Relaxed crystal structures

TaF (R-3m), relaxed in r2SCAN:
{"group": "R-3m", "cell": {"a": 2.91, "c": 23.615}, "sites": [["Ta", "6c", 0, 0, 0.1143], ["F", "6c", 0, 0, 0.2789]]}

TaF (Pm-3m), relaxed in r2SCAN:
{"group": "Pm-3m", "cell": {"a": 4.398}, "sites": [["Ta", "3c", 0, 0.5, 0.5], ["F", "3d", 0.5, 0, 0]]}

HfF (Pm-3m), relaxed in r2SCAN:
{"group": "Pm-3m", "cell": {"a": 4.544}, "sites": [["Hf", "3c", 0, 0.5, 0.5], ["F", "3d", 0.5, 0, 0]]}

TaF (P-1), relaxed in r2SCAN:
{"group": "P-1", "cell": {"a": 5.43, "b": 4.77, "c": 49.09, "alpha": 89.6, "beta": 90.99, "gamma": 63.05}, "sites": [["Ta", "2i", 0.0055, 0.2436, 0.0239], ["Ta", "2i", 0.3389, 0.577, 0.0239], ["Ta", "2i", 0.6722, 0.9103, 0.0239], ["Ta", "2i", 0.0164, 0.733, 0.0716], ["Ta", "2i", 0.3498, 0.0663, 0.0716], ["Ta", "2i", 0.6831, 0.3997, 0.0716], ["Ta", "2i", 0.0271, 0.2285, 0.1197], ["Ta", "2i", 0.3604, 0.5619, 0.1197], ["Ta", "2i", 0.6938, 0.8952, 0.1198], ["Ta", "2i", 0.0379, 0.7254, 0.1673], ["Ta", "2i", 0.3712, 0.0588, 0.1673], ["Ta", "2i", 0.7045, 0.3921, 0.1673], ["Ta", "2i", 0.0484, 0.2123, 0.2143], ["Ta", "2i", 0.3817, 0.5457, 0.2143], ["Ta", "2i", 0.715, 0.8794, 0.2142], ["F", "2i", 0.0515, 0.8623, 0.2431], ["F", "2i", 0.3859, 0.195, 0.2431], ["F", "2i", 0.72, 0.5274, 0.2426], ["F", "2i", 0.5008, 0.5108, 0.3499], ["F", "2i", 0.0012, 0.5111, 0.3513], ["Ta", "2i", 0.7491, 0.5099, 0.3825], ["Ta", "2i", 0.2341, 0.5225, 0.3186], ["F", "2i", 0.543, 0.9438, 0.3768], ["F", "2i", 0.9631, 0.0769, 0.3786], ["F", "2i", 0.45, 0.0875, 0.3224], ["F", "2i", 0.0303, 0.9547, 0.3242], ["F", "2i", 0.5094, 0.4714, 0.4063], ["F", "2i", 0.977, 0.5513, 0.4084], ["F", "2i", 0.4504, 0.5723, 0.2928], ["F", "2i", -0.0166, 0.4944, 0.2949], ["F", "1b", 0, 0, 0.5], ["F", "1f", 0.5, 0, 0.5], ["Ta", "2i", 0.2574, -0.0063, 0.5319], ["F", "2i", 0.0481, 0.4282, 0.5271], ["F", "2i", 0.4682, 0.5612, 0.5272], ["F", "2i", 0.0269, 0.9495, 0.5565], ["F", "2i", 0.4948, 0.0292, 0.5571]]}

Ta5F (C2/m), no spin, relaxed in r2SCAN:
{"group": "C2/m", "cell": {"a": 4.73, "b": 3.241, "c": 26.337, "beta": 87.72}, "sites": [["Ta", "4i", 0.2388, 0, 0.0448], ["Ta", "4i", 0.7182, 0, 0.1338], ["Ta", "4i", 0.2037, 0, 0.2237], ["Ta", "4i", 0.6897, 0, 0.3124], ["Ta", "4i", 0.1656, 0, 0.4001], ["F", "4i", 0.8055, 0, 0.4536]]}

TaF (P42/m), relaxed in r2SCAN:
{"group": "P4_2/m", "cell": {"a": 12.991, "c": 3.139}, "sites": [["Ta", "4j", 0.0707, 0.1095, 0], ["Ta", "4j", 0.1948, 0.3358, 0], ["Ta", "4j", 0.8446, 0.2445, 0], ["Ta", "4j", 0.2892, 0.9765, 0], ["F", "4j", 0.3633, 0.1253, 0], ["F", "4j", 0.0481, 0.4082, 0], ["F", "4j", 0.3096, 0.6874, 0], ["F", "4j", 0.2459, 0.4732, 0]]}

TaF (P-1), relaxed in r2SCAN:
{"group": "P-1", "cell": {"a": 5.399, "b": 5.729, "c": 42.353, "alpha": 95.45, "beta": 89.68, "gamma": 97.69}, "sites": [["Ta", "2i", 0.1264, 0.2076, 0.0278], ["Ta", "2i", 0.1264, 0.7076, 0.0278], ["Ta", "2i", 0.6264, 0.4576, 0.0278], ["Ta", "2i", 0.6264, 0.9576, 0.0278], ["Ta", "2i", 0.3813, 0.6255, 0.0839], ["Ta", "2i", 0.3813, 0.1255, 0.0839], ["Ta", "2i", 0.8813, 0.8754, 0.0839], ["Ta", "2i", 0.8813, 0.3755, 0.0839], ["Ta", "2i", 0.1368, 0.2937, 0.1392], ["Ta", "2i", 0.1369, 0.7936, 0.1392], ["Ta", "2i", 0.6369, 0.5435, 0.1392], ["Ta", "2i", 0.6369, 1.0435, 0.1392], ["Ta", "2i", 0.3872, 0.7039, 0.1941], ["Ta", "2i", 0.3876, 0.2042, 0.1941], ["Ta", "2i", 0.8873, 0.954, 0.1941], ["Ta", "2i", 0.8875, 0.4538, 0.1942], ["F", "2i", 0.2146, 0.4679, 0.2276], ["F", "2i", 0.2158, 0.967, 0.2272], ["F", "2i", 0.7146, 0.7184, 0.2278], ["F", "2i", 0.714, 0.2173, 0.2275], ["F", "2i", 1.005, 0.8015, 0.3397], ["F", "2i", 0.4976, 0.6866, 0.3439], ["Ta", "2i", 0.1779, 0.5873, 0.3685], ["Ta", "2i", 0.7196, 0.8591, 0.3104], ["F", "2i", 0.2723, 0.878, 0.3917], ["F", "2i", 0.7461, 0.5487, 0.2944], ["F", "2i", 0.128, 0.3709, 0.3326], ["F", "2i", 0.6815, 0.1123, 0.3403], ["F", "2i", 0.8695, 0.5215, 0.3866], ["F", "2i", 0.3413, 0.4067, 0.3923], ["F", "2i", 0.9385, 1.015, 0.2839], ["F", "2i", 0.4309, 0.8751, 0.2883], ["F", "1b", 0, 0, 0.5], ["F", "1f", 0.5, 0, 0.5], ["Ta", "2i", 0.2323, 0.8621, 0.5304], ["F", "2i", 0.2673, 0.1737, 0.5491], ["F", "2i", 0.2253, 0.6111, 0.4988], ["F", "2i", 0.9629, 0.7443, 0.5532], ["F", "2i", 0.4725, 0.7697, 0.5548]]}

Ta5F (P2/c), no spin, relaxed in r2SCAN:
{"group": "P2/c", "cell": {"a": 2.86, "b": 26.391, "c": 3.335, "beta": 125.43}, "sites": [["Ta", "2e", 0, 0.0442, 0.25], ["Ta", "2e", 0, 0.2207, 0.25], ["Ta", "2e", 0, 0.3946, 0.25], ["Ta", "2e", 0, 0.691, 0.25], ["Ta", "2e", 0, 0.8678, 0.25], ["F", "2f", 0.5, 0.5465, 0.25]]}

TaF (P-1), relaxed in r2SCAN:
{"group": "P-1", "cell": {"a": 5.474, "b": 4.747, "c": 53.067, "alpha": 91.89, "beta": 91.96, "gamma": 64.69}, "sites": [["Ta", "1a", 0, 0, 0], ["Ta", "2i", 0.3327, 0.3337, 0.0001], ["Ta", "2i", 0.0108, 0.5118, 0.0441], ["Ta", "2i", 0.345, 0.8441, 0.0436], ["Ta", "2i", 0.6786, 0.1777, 0.0438], ["Ta", "2i", 0.0236, 0.0217, 0.0873], ["Ta", "2i", 0.3563, 0.3554, 0.0881], ["Ta", "2i", 0.6888, 0.6891, 0.0875], ["Ta", "2i", 0.0322, 0.5304, 0.1318], ["Ta", "2i", 0.3679, 0.8631, 0.1312], ["Ta", "2i", 0.7037, 0.1947, 0.1318], ["Ta", "2i", 0.0467, 0.036, 0.176], ["Ta", "2i", 0.3803, 0.3653, 0.1739], ["Ta", "2i", 0.7126, 0.7028, 0.1759], ["Ta", "2i", 0.0736, 0.5394, 0.2166], ["Ta", "2i", 0.3908, 0.875, 0.2212], ["Ta", "2i", 0.707, 0.2236, 0.2169], ["F", "2i", 0.0042, 0.9137, 0.2422], ["F", "2i", 0.7905, 0.5252, 0.2427], ["Ta", "1b", 0, 0, 0.5], ["Ta", "2i", 0.8114, 0.7196, 0.4319], ["Ta", "2i", 0.62, 0.4418, 0.3637], ["Ta", "2i", 0.436, 0.1512, 0.2957], ["F", "2i", 0.9017, 0.8645, 0.4659], ["F", "2i", 0.7227, 0.5726, 0.3978], ["F", "2i", 0.5111, 0.3212, 0.3296], ["F", "2i", 0.3886, -0.0091, 0.2622], ["F", "2i", 0.7783, 0.4142, 0.4921], ["F", "2i", 0.2891, 0.0358, 0.4854], ["F", "2i", 0.5832, 0.1298, 0.4234], ["F", "2i", 0.0389, 0.3087, 0.4401], ["F", "2i", 0.0972, 0.7655, 0.4175], ["F", "2i", 0.5255, 0.6758, 0.4464], ["F", "2i", 0.4058, 0.8591, 0.3562], ["F", "2i", 0.8358, 0.0247, 0.3713], ["F", "2i", 0.9153, 0.4628, 0.3491], ["F", "2i", 0.3287, 0.4125, 0.3784], ["F", "2i", 0.1971, 0.5536, 0.2855], ["F", "2i", 0.6819, 0.7558, 0.3058], ["F", "2i", 0.7114, 0.2225, 0.281], ["F", "2i", 0.1537, 0.0927, 0.3094]]}

TaF (P-1), relaxed in r2SCAN:
{"group": "P-1", "cell": {"a": 4.657, "b": 4.698, "c": 33.751, "alpha": 89.61, "beta": 86.77, "gamma": 90.12}, "sites": [["Ta", "2i", 0.0101, 0.2519, 0.4756], ["Ta", "2i", 0.0207, 0.005, 0.9494], ["Ta", "2i", 0.0303, 0.754, 0.4266], ["Ta", "2i", 0.0514, 0.2558, 0.3765], ["Ta", "2i", 0.0723, 0.2513, 0.2797], ["Ta", "2i", 0.0788, 0.7545, 0.3271], ["Ta", "2i", 0.3839, 0.2448, 0.7204], ["Ta", "2i", 0.4375, 0.742, 0.6707], ["Ta", "2i", 0.4496, 0.2461, 0.6235], ["Ta", "2i", 0.4476, 0.4727, 0.1717], ["Ta", "2i", 0.4711, 0.7455, 0.5736], ["Ta", "2i", 0.4904, 0.2493, 0.5243], ["F", "2i", 0.2101, 0.9392, 0.7579], ["F", "2i", 0.204, 0.779, 0.1853], ["F", "2i", 0.1966, 0.3153, 0.1379], ["F", "2i", 0.2044, 0.8136, 0.0858], ["F", "2i", 0.2053, 0.8456, 0.0002], ["F", "2i", 0.224, 0.3077, 0.0428], ["F", "2i", 0.2356, 0.2917, 0.2212], ["F", "2i", 0.2635, 0.3123, 0.9577], ["F", "2i", 0.2808, 0.8232, 0.9155], ["F", "2i", 0.3197, 0.8476, 0.8277], ["F", "2i", 0.3128, 0.3342, 0.8641], ["F", "2i", 0.3406, 0.4035, 0.7794]]}
